Relaxed surfaces of NbRuB2 (Pmc21)

Miller indices refer to the conventional cell with roughly a = 3.1 Å, b = 4.5 Å, c = 6.0 Å. A slab's termination, or an adsorbate's site, needn't be the most stable one. Unless it was free, the lattice is the bulk crystal's, which may come from another functional.

A (102) slab (20 B, 10 Nb and 10 Ru atoms), relaxed in PBEsol with the first 14 atoms held:
40
Lattice="4.5857 0 0 0 8.5134 0 0 0 24.1294" pbc="T T F"
B 0.826 3.247 10.357
B 3.76 7.503 10.357
B 1.695 2.444 11.645
B 2.89 6.701 11.645
Ru 2.881 0.484 11.808
Ru 1.705 4.741 11.808
Nb 4.025 3.091 12.273
Nb 0.561 7.348 12.273
B 0.826 1.181 12.485
B 3.76 5.438 12.485
B 1.695 0.379 13.772
B 2.89 4.636 13.772
Ru 1.705 2.675 13.935
Ru 2.881 6.932 13.935
B 2.855 2.487 7.507
B 1.731 6.744 7.507
Ru 1.7 0.448 7.879
Ru 2.886 4.704 7.879
B 3.853 1.133 7.975
Nb 0.564 3.057 8.03
B 0.733 5.389 7.975
Nb 4.022 7.314 8.03
B 2.962 0.3 9.522
B 1.624 4.557 9.522
Ru 2.925 2.447 9.741
Ru 1.66 6.704 9.741
Nb 0.584 0.923 10.145
Nb 4.002 5.18 10.145
Nb 4.015 0.999 14.345
Nb 0.571 5.256 14.345
B 3.758 3.343 14.627
B 0.828 7.6 14.627
Ru 1.725 0.712 15.953
Ru 2.861 4.969 15.953
B 2.958 2.552 16.073
B 1.628 6.808 16.073
Nb 0.555 3.145 16.408
Nb 4.031 7.402 16.408
B 3.838 1.171 16.665
B 0.748 5.428 16.665
